Relaxed surfaces of NiMoO4 (P2/c)

Miller indices refer to the conventional cell with roughly a = 4.6 Å, b = 5.7 Å, c = 4.9 Å, beta = 90.3°. A slab's termination, or an adsorbate's site, needn't be the most stable one. Unless it was free, the lattice is the bulk crystal's, which may come from another functional.

A (11-1) slab (16 Mo, 16 Ni and 64 O atoms), relaxed in r2SCAN+U:
96
Lattice="7.4879 0 0 1.0702 11.8697 0 0 0 27.0792" pbc="T T F"
O 4.151 5.901 7.775
O 8.431 11.836 7.774
O 5.578 1.715 8.19
O 2.369 7.65 8.19
O 2.967 2.32 8.54
O 7.246 8.254 8.54
O 0.306 2.827 8.992
O 0.767 5.519 8.993
O 4.585 8.761 8.991
O 5.046 11.454 8.993
Mo 7.458 0.993 9.125
Ni 1.941 3.892 9.078
Mo 4.249 6.927 9.125
Ni 6.22 9.827 9.078
Mo 4.252 1.394 9.287
Mo 1.044 7.329 9.287
Ni 6.611 4.373 9.569
Ni 3.402 10.308 9.57
O 1.419 0.213 9.906
O 5.698 6.148 9.906
O 4.999 3.282 10.146
O 1.79 9.217 10.146
O 6.182 0.674 10.388
O 2.973 6.609 10.388
O 2.456 3.904 10.971
O 6.734 9.838 10.971
O 3.665 1.492 11.147
O 7.944 7.426 11.147
O 7.334 4.51 11.436
O 4.125 10.445 11.436
Ni 2.116 0.353 11.829
Ni 6.395 6.288 11.829
Mo 4.342 3.314 11.912
Mo 1.133 9.249 11.912
O 0.788 1.911 11.976
O 5.067 7.846 11.976
O 4.665 5.06 12.176
O 1.456 10.995 12.176
Mo 1.148 3.631 12.306
Mo 5.427 9.565 12.306
Ni 6.609 0.714 12.371
Ni 3.4 6.649 12.371
O 5.677 2.498 12.773
O 2.468 8.433 12.773
O 1.819 5.569 13.037
O 6.098 11.504 13.037
O 2.982 3.108 13.229
O 7.261 9.042 13.229
O 2.529 0.299 13.85
O 6.808 6.234 13.85
O 0.483 3.772 14.043
O 4.762 9.707 14.043
O 7.322 0.909 14.306
O 4.113 6.844 14.306
Ni 6.39 2.693 14.708
Ni 3.181 8.627 14.708
Mo 1.154 5.711 14.773
Mo 5.433 11.646 14.773
O 5.125 4.282 14.903
O 1.916 10.217 14.903
O 4.723 1.496 15.103
O 1.514 7.431 15.103
Mo 1.169 0.093 15.167
Mo 5.448 6.028 15.167
Ni 3.395 3.054 15.25
Ni 7.674 8.989 15.25
O 2.456 4.831 15.643
O 6.735 10.766 15.643
O 1.846 1.915 15.932
O 6.125 7.85 15.932
O 7.334 5.438 16.108
O 4.125 11.373 16.108
O 6.817 2.733 16.691
O 3.608 8.667 16.691
O 0.512 0.125 16.933
O 4.791 6.06 16.933
O 4.092 3.194 17.173
O 0.883 9.129 17.173
Ni 3.179 4.968 17.51
Ni 7.458 10.903 17.51
Mo 1.258 2.012 17.792
Mo 5.537 7.947 17.792
Mo 5.54 2.414 17.955
Ni 7.849 5.45 18.001
Mo 2.332 8.349 17.954
Ni 4.64 11.384 18.002
O 5.205 0.58 18.088
O 1.535 3.822 18.087
O 1.996 6.515 18.088
O 5.814 9.757 18.086
O 2.543 1.087 18.539
O 6.822 7.022 18.539
O 7.421 1.692 18.889
O 4.212 7.627 18.89
O 5.638 3.44 19.305
O 2.43 9.376 19.304

A (111) slab (16 Mo, 16 Ni and 64 O atoms), relaxed in r2SCAN+U:
96
Lattice="7.4879 0 0 -1.2317 11.7516 0 0 0 26.4103" pbc="T T F"
O 6.911 0.964 7.181
O 2.551 6.839 7.181
O 4.301 0.068 8.102
O 3.832 2.807 8.088
O -0.059 5.944 8.102
O -0.528 8.683 8.088
O 4.848 5.838 8.583
O 0.488 11.714 8.583
Mo 3.182 1.289 8.73
O 1.316 2.352 8.726
Ni 0.899 4.284 8.75
Mo 6.31 7.165 8.73
O 4.444 8.228 8.726
Ni 4.027 10.159 8.75
Mo -0.097 0.983 8.786
Mo 3.031 6.859 8.786
Ni 5.216 3.907 9.124
Ni 0.857 9.783 9.124
O 2.436 5.204 9.462
O 5.564 11.08 9.462
O 6.135 2.075 9.57
O 1.775 7.95 9.57
O 7.01 4.421 10.167
O 2.65 10.297 10.167
O 3.497 1.385 10.471
O 6.625 7.261 10.471
O 4.402 3.877 10.92
O 0.043 9.753 10.92
O 0.66 0.701 11.091
O 3.789 6.577 11.091
Ni 5.228 2.007 11.441
Ni 0.868 7.883 11.441
O 1.761 3.557 11.597
Mo 3.122 4.967 11.593
O 4.889 9.433 11.597
Mo 6.25 10.843 11.593
O 5.638 0.045 11.831
O 1.279 5.92 11.831
Mo -0.055 4.539 11.909
Mo 3.073 10.414 11.909
Ni 2.22 1.618 12.037
Ni 5.348 7.493 12.037
O 6.777 2.877 12.439
O 2.417 8.753 12.439
O 6.13 5.57 12.585
O 1.77 11.446 12.585
O 3.957 2.166 13.069
O -0.403 8.041 13.069
O 3.45 4.987 13.341
O -0.91 10.863 13.341
O 1.277 1.582 13.825
O 4.406 7.458 13.825
O 0.631 4.275 13.971
O 3.759 10.151 13.971
Ni 5.187 5.535 14.373
Ni 0.828 11.411 14.373
Mo -0.025 2.614 14.501
Mo 3.103 8.49 14.501
O 6.128 1.232 14.579
O 1.769 7.108 14.579
Mo 4.285 2.186 14.817
O 5.646 3.596 14.813
Mo -0.075 8.062 14.817
O 1.286 9.472 14.813
Ni 2.179 5.145 14.969
Ni 5.307 11.021 14.969
O 3.619 0.575 15.319
O 6.747 6.451 15.319
O 3.005 3.275 15.49
O 6.133 9.151 15.49
O 3.91 5.767 15.939
O -0.449 11.643 15.939
O 0.397 2.732 16.243
O 3.525 8.608 16.243
O 1.272 5.078 16.84
O 4.4 10.954 16.84
O 4.971 1.948 16.948
O 0.611 7.824 16.948
Ni 2.191 3.246 17.286
Ni 5.319 9.122 17.286
Mo 4.376 0.294 17.624
Mo 0.017 6.17 17.624
Ni 6.508 2.869 17.661
O 6.091 4.8 17.684
Mo 4.226 5.864 17.68
Ni 2.148 8.745 17.661
O 1.731 10.676 17.684
Mo -0.134 11.739 17.68
O 2.559 1.315 17.827
O 5.687 7.191 17.827
O -0.022 1.209 18.308
O 3.576 4.345 18.322
O 3.106 7.084 18.308
O -0.784 10.221 18.322
O 4.856 0.313 19.229
O 0.497 6.189 19.229

A (12-1) slab (20 Mo, 20 Ni and 80 O atoms), relaxed in r2SCAN+U:
120
Lattice="10.8213 0 0 -2.8771 10.9071 0 0 0 27.8474" pbc="T T F"
O 3.87 1.718 7.335
O 7.842 7.171 7.335
Mo 4.294 1.859 8.958
Mo 8.266 7.312 8.958
O 6.084 2.365 9.095
O -0.765 7.819 9.095
O -0.032 4.944 9.422
O 3.94 10.397 9.421
O 8.628 2.983 9.641
Ni 6.873 4.11 9.58
O 5.183 5.226 9.557
O 1.778 8.436 9.641
Ni 0.023 9.563 9.579
O -1.666 10.68 9.557
O 0.464 2.221 9.659
O 3.275 3.076 9.697
O 4.436 7.675 9.659
O 7.247 8.529 9.697
O 4.011 0.267 9.795
Ni 7.545 1.262 9.804
O 7.983 5.721 9.795
Ni 0.696 6.715 9.804
Mo -0.605 3.543 10.345
Mo 3.367 8.997 10.345
Mo 0.745 0.712 10.98
Mo 4.717 6.166 10.98
O 6.859 3.891 11.565
O 1.253 4.06 11.599
O 0.01 9.345 11.565
O 5.225 9.514 11.599
O 2.272 1.222 11.7
O 7.419 1.23 11.737
Ni 3.032 3.122 11.677
O 0.569 6.683 11.737
O 6.244 6.676 11.7
Ni 7.004 8.576 11.677
O 10.257 1.948 11.755
O 3.408 7.401 11.755
Ni 3.983 0.126 11.921
O 4.789 2.035 11.873
O -1.149 4.546 11.872
Ni 7.955 5.579 11.921
O 8.761 7.489 11.873
O 2.823 10 11.872
O 4.075 4.808 11.995
O 8.047 10.262 11.995
Mo 6.317 2.54 12.639
Mo -0.532 7.993 12.639
Mo 0.616 5.009 13.037
Mo 4.588 10.463 13.037
O 9.021 0.124 13.704
Ni 9.931 1.951 13.74
O 2.957 2.894 13.729
O 2.172 5.577 13.704
Ni 3.081 7.405 13.74
O 6.929 8.348 13.729
O 8.166 2.991 13.787
O 1.316 8.445 13.787
O 6.357 0.928 13.894
O -0.493 6.381 13.894
O 3.593 0.172 13.953
O 7.565 5.626 13.953
O 0.929 0.976 14.143
O 5.756 3.562 14.061
O 0.144 3.659 14.119
Ni 3.991 4.602 14.107
O 4.901 6.43 14.143
O -1.093 9.016 14.061
O 4.116 9.113 14.119
Ni 7.964 10.055 14.107
Mo 2.485 1.544 14.811
Mo 6.457 6.998 14.811
Mo 7.605 4.014 15.208
Mo 0.756 9.467 15.208
Ni 5.967 0.974 15.927
O 9.847 1.745 15.852
Ni -0.882 6.427 15.927
O 2.998 7.199 15.852
O 4.25 2.007 15.975
O 9.133 4.518 15.974
O 8.222 7.461 15.975
O 2.284 9.972 15.974
O 3.665 4.606 16.092
O 0.829 5.331 16.147
O 6.503 5.323 16.111
O 7.637 10.059 16.092
O -0.346 10.777 16.111
O 4.801 10.785 16.147
O 1.848 2.493 16.249
Ni 0.068 3.431 16.17
O 5.82 7.947 16.249
Ni 4.04 8.884 16.17
O 7.063 2.662 16.282
O 0.214 8.116 16.282
Mo 9.205 0.388 16.868
Mo 2.356 5.841 16.868
Mo 3.706 3.01 17.502
Mo 7.678 8.464 17.502
Ni 6.377 5.292 18.044
Ni -0.472 10.745 18.043
O 5.939 0.833 18.052
O -0.911 6.286 18.052
O -0.174 3.478 18.151
O 5.294 3.571 18.206
O 2.637 4.332 18.188
O 3.798 8.931 18.151
O -1.555 9.024 18.206
O 6.609 9.786 18.189
O 8.739 1.327 18.291
Ni 7.049 2.444 18.268
O 1.89 6.781 18.291
Ni 0.2 7.897 18.268
O 3.133 1.61 18.426
O 7.105 7.063 18.426
O 7.838 4.188 18.753
O 0.989 9.641 18.752
Mo -1.194 4.695 18.889
Mo 2.778 10.148 18.889
O -0.769 4.835 20.513
O 3.203 10.289 20.513

A (010) slab (8 Mo, 8 Ni and 32 O atoms), relaxed in r2SCAN+U:
48
Lattice="4.8708 0 0 -0.1242 9.2056 0 0 0 24.5672" pbc="T T F"
O 2.764 1.123 7.286
O 4.481 3.48 7.286
O 2.701 5.726 7.286
O 4.419 8.083 7.286
Ni 1.187 2.301 7.706
Ni 1.125 6.904 7.706
Mo 3.653 0 8.323
Mo 3.591 4.603 8.323
O 0.279 1.038 8.839
O 2.094 3.564 8.839
O 0.217 5.641 8.839
O 2.032 8.167 8.839
O 2.728 1.009 10.043
O 4.516 3.594 10.043
O 2.666 5.611 10.043
O 4.454 8.197 10.043
Mo 1.218 0 10.513
Mo 1.156 4.603 10.513
Ni 3.622 2.301 11.355
Ni 3.56 6.904 11.355
O 0.442 1.185 11.601
O 1.931 3.418 11.601
O 0.38 5.788 11.601
O 1.869 8.021 11.601
O 2.878 1.185 12.966
O 4.366 3.418 12.966
O 2.816 5.788 12.966
O 4.304 8.021 12.966
Ni 1.187 2.301 13.212
Ni 1.125 6.904 13.212
Mo 3.653 0 14.054
Mo 3.591 4.603 14.054
O 0.292 1.009 14.524
O 2.081 3.594 14.524
O 0.23 5.611 14.524
O 2.019 8.197 14.524
O 2.714 1.038 15.729
O 4.53 3.564 15.729
O 2.652 5.641 15.729
O 4.468 8.167 15.729
Mo 1.218 0 16.244
Mo 1.156 4.603 16.244
Ni 3.622 2.301 16.861
Ni 3.56 6.904 16.861
O 0.328 1.123 17.281
O 2.045 3.48 17.281
O 0.266 5.726 17.281
O 1.983 8.083 17.281

A (110) slab (12 Mo, 12 Ni and 48 O atoms), relaxed in r2SCAN+U:
72
Lattice="4.8708 0 0 -0.1242 14.6326 0 0 0 26.2834" pbc="T T F"
O 2.989 3.32 7.17
O 2.927 10.636 7.17
O 0.287 4.543 8.37
O 0.225 11.86 8.37
Mo 3.691 3.569 8.667
Mo 3.629 10.885 8.667
O 4.409 1.86 9.046
O 4.347 9.176 9.046
O 2.831 5.493 9.095
O 2.769 12.809 9.095
Ni 3.706 7.241 9.23
Ni 3.644 14.557 9.23
O 2.09 3.289 9.873
O 0.613 6.817 9.885
O 2.027 10.605 9.872
O 0.551 14.134 9.885
Ni 1.187 1.525 10.18
Mo 1.253 5.095 10.211
Ni 1.125 8.841 10.18
Mo 1.191 12.411 10.211
O 4.629 4.265 10.821
O 4.567 11.582 10.822
O 2.933 0.637 10.88
O 2.871 7.953 10.88
O 2.03 5.343 11.821
O 1.968 12.659 11.82
O 0.378 1.687 11.99
O 0.316 9.004 11.99
Mo 3.712 0.683 12.504
Mo 3.65 8 12.504
Ni 3.679 4.481 12.592
Ni 3.617 11.797 12.592
O 2.79 2.65 12.73
O 4.439 6.42 12.68
O 2.728 9.967 12.73
O 4.377 13.736 12.68
O 2.205 0.4 13.554
O 0.494 3.946 13.603
O 2.143 7.716 13.554
O 0.432 11.263 13.603
Ni 1.254 5.885 13.692
Ni 1.192 13.202 13.692
Mo 1.283 2.367 13.779
Mo 1.221 9.683 13.779
O 4.617 1.363 14.293
O 4.555 8.679 14.293
O 2.903 5.024 14.463
O 2.841 12.34 14.463
O 2.062 2.413 15.404
O 2 9.729 15.404
O 0.304 6.101 15.462
O 0.242 13.417 15.462
Ni 3.808 1.525 16.104
Mo 3.68 5.272 16.073
Ni 3.746 8.841 16.104
Mo 3.618 12.588 16.073
O 4.32 3.549 16.399
O 2.843 7.077 16.411
O 4.258 10.865 16.399
O 2.781 14.394 16.411
Ni 1.227 3.126 17.054
Ni 1.165 10.442 17.054
O 0.586 1.19 17.238
O 2.102 4.873 17.188
O 0.524 8.506 17.238
O 2.04 12.19 17.188
Mo 1.242 6.798 17.616
Mo 1.18 14.114 17.617
O 4.646 5.823 17.914
O 4.584 13.139 17.914
O 1.944 7.047 19.113
O 1.882 14.363 19.114

A (122) slab (12 Mo, 12 Ni and 48 O atoms), relaxed in r2SCAN+U:
72
Lattice="7.4879 0 0 3.0877 9.8863 0 0 0 26.0329" pbc="T T F"
O 9.988 9.732 7.234
O 3.94 1.934 7.529
O 1.411 1.507 8.221
Ni 5.305 3.056 8.308
O 7.323 9.186 8.295
Mo 3.161 0.701 8.571
Mo 7.473 0.363 8.724
O 6.781 4.283 8.82
O 4.821 9.173 8.885
O 3.722 6.394 9.2
O 6.222 1.643 9.257
Ni 8.336 7.927 9.416
O 4.271 3.822 9.797
O 8.739 6.056 9.925
Ni 5.205 7.615 9.948
O 9.91 8.916 9.915
O 3.496 1.284 10.214
Mo 3.088 5.118 10.239
Mo 7.349 4.731 10.409
O 1.681 3.77 10.486
O 6.114 6.001 10.848
O 6.992 8.42 10.787
O 0.699 0.852 11.018
Ni 5.217 2.142 10.976
O 6.737 3.387 11.491
Ni 2.212 2.046 11.596
O 4.378 8.121 11.674
O 3.455 5.647 11.878
O 5.663 0.445 11.956
Mo 3.092 9.369 11.969
O 3.93 2.886 12.396
O 9.208 8.021 12.436
Mo 7.393 9.006 12.428
O 8.108 5.184 12.606
Ni 5.209 6.498 12.674
O 3.038 0.352 12.763
O 1.241 2.567 13.27
Ni 2.157 6.308 13.359
O 6.747 7.622 13.427
O 0.349 0.034 13.637
Mo 7.461 3.8 13.605
O 5.647 4.785 13.597
O 6.104 2.474 14.077
Mo 4.275 3.437 14.064
O 3.911 7.159 14.155
Ni 2.067 0.874 14.437
O 2.989 4.685 14.359
O 8.117 9.419 14.542
O 3.58 2.068 15.015
Ni 6.55 0.778 15.057
O 7.862 4.386 15.246
O 8.741 6.805 15.184
O 5.686 9.036 15.547
Mo 7.506 8.075 15.624
O 0.783 1.635 15.819
Mo 4.279 7.688 15.793
O 4.945 3.89 16.118
Ni 2.162 5.191 16.085
O 6.116 6.75 16.108
O 3.096 8.984 16.236
Ni 6.519 4.879 16.617
O 5.545 1.276 16.776
O 3.645 6.412 16.833
O 2.545 3.633 17.148
O 8.074 8.523 17.213
Mo 4.294 2.557 17.309
Mo 1.118 2.219 17.462
O 7.532 3.62 17.738
Ni 9.549 9.75 17.725
O 2.868 1.412 17.812
O 0.339 0.985 18.504
O 4.867 3.074 18.798

A (121) slab (20 Mo, 20 Ni and 80 O atoms), relaxed in r2SCAN+U:
120
Lattice="10.8213 0 0 3.1006 10.8457 0 0 0 26.009" pbc="T T F"
O 9.986 3.316 6.838
O 6.127 8.728 6.844
O 1.496 0.282 7.552
O 7.012 0.418 7.611
O 8.456 5.71 7.553
O 3.15 5.84 7.611
O 7.348 3.122 7.805
O 3.487 8.541 7.807
Mo 8.89 4.011 7.938
Mo 5.03 9.428 7.94
Ni 10.837 0.888 8.612
Ni 6.974 6.316 8.611
Ni 5.874 3.362 9.008
Ni 12.834 8.783 9.008
Mo 7.323 0.403 9.25
Mo 3.462 5.825 9.249
O 9.022 1.161 9.362
O 4.105 3.962 9.434
O 5.16 6.586 9.361
O 11.065 9.384 9.433
O 3.484 1.479 9.475
O 10.444 6.901 9.476
O 9.703 3.929 9.581
O 5.842 9.352 9.583
O 1.841 4.614 9.755
O 8.802 10.038 9.755
O 0.869 2.097 9.869
O 7.003 4.767 9.908
O 7.829 7.522 9.868
O 3.144 10.187 9.909
O 6.323 1.779 10.004
O 2.461 7.201 10.004
Mo 2.526 2.817 10.092
Mo 9.487 8.241 10.092
Ni 10.881 5.202 10.61
Ni 7.021 10.626 10.61
Ni 9.858 2.359 10.905
Ni 5.997 7.783 10.906
O 2.096 0.108 11.712
O 7.454 0.32 11.669
Mo 7.469 4.71 11.67
O 9.057 5.53 11.712
O 3.593 5.743 11.669
Mo 3.609 10.133 11.671
O 2.858 2.837 11.825
O 8.092 2.93 11.757
O 9.819 8.26 11.825
O 4.232 8.352 11.759
O 5.758 3.53 12.039
O 12.719 8.952 12.039
O 4.778 0.932 12.088
O 10.983 3.669 12.054
O 11.738 6.354 12.089
O 7.123 9.093 12.054
O 10.275 0.759 12.195
Mo 6.396 1.7 12.218
O 6.415 6.182 12.195
Mo 2.535 7.122 12.218
Ni 4.002 4.168 12.869
Ni 10.963 9.591 12.869
Ni 2.959 1.255 13.14
Ni 9.92 6.677 13.14
Mo 11.386 3.723 13.791
O 7.507 4.664 13.814
Mo 7.526 9.146 13.791
O 3.647 10.086 13.814
O 2.183 4.491 13.921
O 9.145 9.915 13.92
O 6.799 1.754 13.955
O 1.203 1.893 13.97
O 2.939 7.176 13.955
O 8.164 7.317 13.97
O 4.103 2.586 14.184
O 11.063 8.008 14.184
Mo 10.313 0.712 14.339
O 9.69 2.493 14.252
O 10.329 5.102 14.34
O 4.865 5.315 14.297
Mo 6.453 6.136 14.338
O 5.829 7.916 14.25
O 6.468 10.525 14.34
O 11.826 10.738 14.297
Ni 7.924 3.063 15.104
Ni 4.064 8.486 15.103
Ni 6.901 0.221 15.399
Ni 3.04 5.643 15.399
Mo 4.435 2.605 15.917
Mo 11.395 8.028 15.917
O 11.459 3.644 16.006
O 7.6 9.068 16.005
O 10.779 0.655 16.101
O 6.092 3.325 16.141
O 6.918 6.082 16.1
O 13.054 8.746 16.141
O 5.12 0.809 16.254
O 12.081 6.231 16.254
O 8.079 1.494 16.428
O 4.22 6.916 16.426
O 3.477 3.944 16.534
O 10.438 9.367 16.533
O 2.856 1.461 16.575
O 8.76 4.262 16.647
O 9.818 6.885 16.576
O 4.901 9.683 16.648
Mo 10.46 5.02 16.759
Mo 6.599 10.444 16.76
Ni 1.087 2.061 17.001
Ni 8.049 7.485 17.001
Ni 6.945 4.535 17.397
Ni 3.087 9.953 17.399
Mo 8.892 1.412 18.071
Mo 5.032 6.841 18.069
O 10.434 2.301 18.204
O 6.575 7.727 18.202
O 10.77 5.004 18.398
O 6.911 10.429 18.398
O 5.465 5.141 18.457
O 12.427 10.558 18.456
O 7.796 2.107 19.171
O 3.935 7.54 19.165

A (120) slab (12 Mo, 12 Ni and 48 O atoms), relaxed in r2SCAN+U:
72
Lattice="4.8708 0 0 -0.1242 10.8206 0 0 0 29.1606" pbc="T T F"
O 2.924 6.76 7.109
O 2.964 1.52 7.23
O 0.582 10.625 7.297
Ni 3.733 3.099 8.004
Mo 1.602 0.904 8.199
O 0.576 2.387 8.505
O 4.385 4.834 8.469
Mo 3.601 6.547 8.627
O 0.204 7.537 8.687
Ni 1.134 4.09 9.47
O 2.159 0.081 9.723
O 2.018 5.795 9.668
O 2.717 8.088 9.68
O 2.89 2.915 9.785
Ni 3.562 9.742 10.292
Mo 1.16 7.346 10.624
O 4.49 0.806 10.868
O 4.557 6.321 10.875
O 0.422 9.006 10.908
O 0.319 3.5 11.167
Mo 3.675 2.328 11.322
Ni 1.163 10.751 11.676
O 2.159 1.738 12.172
O 2.715 4.173 12.171
O 1.966 7.029 12.209
O 2.845 9.756 12.162
Ni 3.623 5.964 12.612
Mo 1.209 3.579 13.046
O 4.532 2.419 13.199
O 0.438 5.132 13.414
O 4.392 7.738 13.395
O 0.266 10.415 13.52
Mo 3.607 9.296 13.724
Ni 1.215 6.924 14.153
O 2.794 0.263 14.559
O 1.971 3.086 14.592
O 2.899 5.877 14.57
O 2.076 8.7 14.604
Ni 3.654 2.039 15.01
Mo 1.138 10.487 15.439
O 4.48 9.369 15.643
O 4.431 3.831 15.749
O 0.477 1.225 15.768
O 0.338 6.544 15.964
Mo 3.66 5.383 16.117
Ni 1.246 2.999 16.551
O 2.904 1.934 16.954
O 2.154 4.789 16.992
O 2.71 7.225 16.991
O 1.9 10.027 17.001
Ni 3.583 9.033 17.487
Mo 1.194 6.635 17.841
O 4.55 5.463 17.996
O 0.312 2.641 18.288
O 0.38 8.157 18.295
O 4.323 10.777 18.254
Mo 3.709 1.616 18.539
Ni 1.183 10.041 18.871
O 1.98 6.048 19.378
O 2.711 8.882 19.44
O 2.153 0.875 19.483
O 2.852 3.168 19.495
Ni 3.735 4.873 19.693
O 4.666 1.426 20.476
Mo 1.268 2.416 20.536
O 0.484 4.129 20.694
O 4.294 6.576 20.658
Mo 3.267 8.059 20.964
Ni 1.136 5.864 21.159
O 1.905 7.443 21.932
O 4.163 9.159 21.866
O 1.946 2.203 22.053

A (101) slab (16 Mo, 16 Ni and 64 O atoms), relaxed in r2SCAN+U:
96
Lattice="5.6871 0 0 0 13.3131 0 0 0 29.1506" pbc="T T F"
O 1.584 2.289 7.336
O 1.584 8.945 7.336
O 0.492 4.505 8.371
O 0.492 11.162 8.371
Mo 0.858 2.798 8.775
Mo 0.858 9.454 8.775
Ni 1.484 6.054 8.877
Ni 1.484 12.711 8.877
O 3.161 0.416 8.975
O 0.28 0.857 9.04
O 3.161 7.072 8.975
O 0.28 7.513 9.04
O 4.768 2.712 9.812
O 4.768 9.368 9.812
O 2.1 2.914 10.072
O 2.1 9.57 10.072
Mo 4.352 0.799 10.182
Mo 4.352 7.456 10.182
Ni 3.617 4.198 10.443
Ni 3.617 10.855 10.443
O 4.886 5.732 10.644
O 4.886 12.389 10.644
O 1.983 5.474 10.702
O 1.983 12.13 10.702
O 0.523 0.935 11.739
O 3.453 1.172 11.717
O 0.523 7.592 11.739
O 3.453 7.828 11.717
Ni 1.832 2.46 12.062
Mo 0.934 5.875 12.138
Ni 1.833 9.116 12.062
Mo 0.934 12.531 12.138
O 3.416 3.759 12.371
O 0.501 3.967 12.391
O 3.417 10.416 12.371
O 0.501 10.623 12.391
O 5.016 5.84 13.379
O 5.016 12.497 13.379
O 2.108 6.035 13.459
O 2.108 12.692 13.459
Ni 3.706 0.7 13.682
Mo 4.607 3.953 13.677
Ni 3.706 7.356 13.682
Mo 4.607 10.609 13.677
O 2.095 1.985 14.024
O 5.042 2.205 14.042
O 2.095 8.642 14.024
O 5.042 8.861 14.042
O 0.645 4.071 15.109
O 3.592 4.29 15.127
O 0.645 10.727 15.109
O 3.592 10.947 15.127
Mo 1.08 2.323 15.473
Ni 1.981 5.576 15.468
Mo 1.08 8.979 15.473
Ni 1.981 12.233 15.468
O 3.579 0.24 15.691
O 3.579 6.897 15.691
O 0.671 0.435 15.771
O 0.671 7.092 15.771
O 5.186 2.309 16.759
O 2.27 2.516 16.779
O 5.186 8.966 16.759
O 2.271 9.173 16.779
Mo 4.753 0.401 17.013
Mo 4.753 7.057 17.013
Ni 3.855 3.816 17.088
Ni 3.855 10.472 17.088
O 2.234 5.104 17.434
O 5.164 5.34 17.412
O 2.234 11.761 17.434
O 5.164 11.997 17.412
O 3.704 0.802 18.449
O 3.704 7.459 18.449
O 0.801 0.543 18.507
O 0.801 7.2 18.507
Ni 2.07 2.077 18.707
Ni 2.07 8.734 18.707
Mo 1.335 5.476 18.969
Mo 1.335 12.133 18.969
O 3.587 3.362 19.078
O 3.587 10.018 19.078
O 0.919 3.564 19.339
O 0.919 10.221 19.339
O 5.407 5.419 20.11
O 5.407 12.075 20.11
O 2.526 5.86 20.176
O 2.526 12.516 20.176
Ni 4.203 0.221 20.274
Ni 4.203 6.878 20.274
Mo 4.83 3.478 20.375
Mo 4.829 10.135 20.375
O 5.195 1.77 20.779
O 5.195 8.427 20.779
O 4.103 3.987 21.815
O 4.103 10.643 21.815

A (102) slab (12 Mo, 12 Ni and 48 O atoms), relaxed in r2SCAN+U:
72
Lattice="5.6871 0 0 0 10.3573 0 0 0 27.8649" pbc="T T F"
O 4.751 1.119 7.241
O 2.304 10.184 7.239
O 1.685 4.887 7.331
O 0.567 7.292 7.543
Ni 0.817 9.132 7.94
Mo 3.694 0.279 8.256
Mo 0.927 5.828 8.511
O 4.688 9.161 8.825
O 0.352 4.107 9.419
O 3.207 3.901 9.503
O 4.852 6.178 9.555
Ni 3.578 7.7 9.606
O 1.947 9.09 9.578
O 3.2 1.31 9.655
Ni 1.656 2.669 9.705
O 2.102 6.429 9.743
O 0.488 0.996 9.839
Mo 4.433 4.519 10.533
Mo 0.967 9.99 10.865
O 4.941 3.026 11.525
O 3.428 7.998 11.603
O 0.495 8.219 11.599
Ni 3.658 1.524 11.726
O 2.006 2.8 11.664
Ni 1.851 6.669 11.763
O 3.496 5.365 11.86
O 4.983 10.286 11.872
O 2.154 0.185 12.031
O 0.567 5.147 11.959
Mo 4.589 8.573 12.813
Mo 0.967 3.644 12.889
O 5.044 7.062 13.726
O 3.537 1.687 13.783
O 0.608 1.903 13.797
Ni 3.731 5.482 13.828
O 2.089 6.872 13.797
Ni 1.955 0.412 14.044
O 5.079 3.99 14.076
O 2.15 4.206 14.089
O 0.643 9.189 14.145
O 3.597 9.378 14.076
Mo 4.72 2.25 14.984
Mo 1.097 7.678 15.059
O 3.533 5.708 15.841
O 5.12 0.746 15.914
O 2.191 0.528 16.012
O 0.705 5.964 16.001
Ni 2.028 4.368 16.147
Ni 3.836 9.581 16.109
O 3.681 3.093 16.209
O 0.745 2.866 16.348
O 5.191 8.03 16.272
O 2.259 8.252 16.27
Mo 4.721 6.259 17.007
Mo 1.253 1.373 17.339
O 5.2 4.896 18.033
O 3.586 9.82 18.13
Ni 4.031 3.224 18.168
O 2.488 4.583 18.217
O 3.742 7.161 18.294
Ni 2.11 8.548 18.267
O 0.835 10.071 18.315
O 2.48 1.993 18.369
O 5.335 1.785 18.456
O 0.999 7.087 19.048
Mo 4.759 0.064 19.362
Mo 1.992 5.612 19.618
Ni 4.869 7.12 19.933
O 5.125 8.96 20.33
O 3.997 1.002 20.541
O 0.936 4.772 20.633
O 3.383 6.067 20.633

A (001) slab (12 Mo, 12 Ni and 48 O atoms), relaxed in r2SCAN+U:
72
Lattice="5.6871 0 0 0 9.2064 0 0 0 29.8327" pbc="T T F"
O 0.29 0.142 7.532
O 0.279 4.754 7.533
O 2.709 3.592 7.985
O 2.721 8.188 7.983
Mo 1.402 4.487 8.776
Mo 1.413 9.083 8.774
Ni 3.841 2.387 8.977
Ni 3.849 6.984 8.979
O 2.216 1.38 9.432
O 2.218 5.984 9.436
O 5.077 1.146 9.79
O 5.088 5.746 9.792
O 0.688 3.579 10.222
O 0.691 8.184 10.22
O 3.575 3.53 10.555
O 3.578 8.131 10.554
Ni 1.953 2.347 11.226
Ni 1.954 6.952 11.228
Mo 4.686 0.178 11.263
Mo 4.685 4.779 11.266
O 3.532 1.272 12.047
O 3.533 5.877 12.048
O 0.653 1.054 12.11
O 0.653 5.658 12.114
O 5.122 3.683 12.815
O 5.122 8.288 12.814
O 2.189 3.479 12.932
O 2.189 8.083 12.932
Mo 1.065 0.017 13.698
Ni 3.777 2.422 13.711
Mo 1.067 4.621 13.699
Ni 3.778 7.026 13.711
O 2.122 1.27 14.437
O 2.124 5.873 14.437
O 5.063 1.125 14.602
O 5.064 5.728 14.602
O 0.624 3.676 15.231
O 0.623 8.278 15.23
O 3.565 3.53 15.396
O 3.563 8.134 15.395
Mo 4.62 0.18 16.134
Ni 1.91 2.378 16.122
Mo 4.622 4.784 16.135
Ni 1.909 6.98 16.122
O 3.498 1.321 16.9
O 3.498 5.924 16.901
O 0.565 1.117 17.018
O 0.565 5.719 17.018
O 5.034 3.746 17.723
O 5.034 8.348 17.719
O 2.156 3.528 17.785
O 2.154 8.13 17.785
Mo 1.002 0.021 18.567
Ni 3.734 2.453 18.606
Mo 1.001 4.622 18.57
Ni 3.733 7.055 18.605
O 2.112 1.27 19.277
O 2.109 5.875 19.278
O 4.999 1.221 19.611
O 4.997 5.823 19.613
O 0.61 3.654 20.043
O 0.599 8.26 20.04
O 3.471 3.42 20.4
O 3.469 8.023 20.396
Ni 1.846 2.413 20.856
Ni 1.838 7.023 20.853
Mo 4.285 0.313 21.056
Mo 4.274 4.924 21.059
O 2.979 1.208 21.847
O 2.966 5.818 21.849
O 5.408 0.047 22.3
O 5.397 4.659 22.301
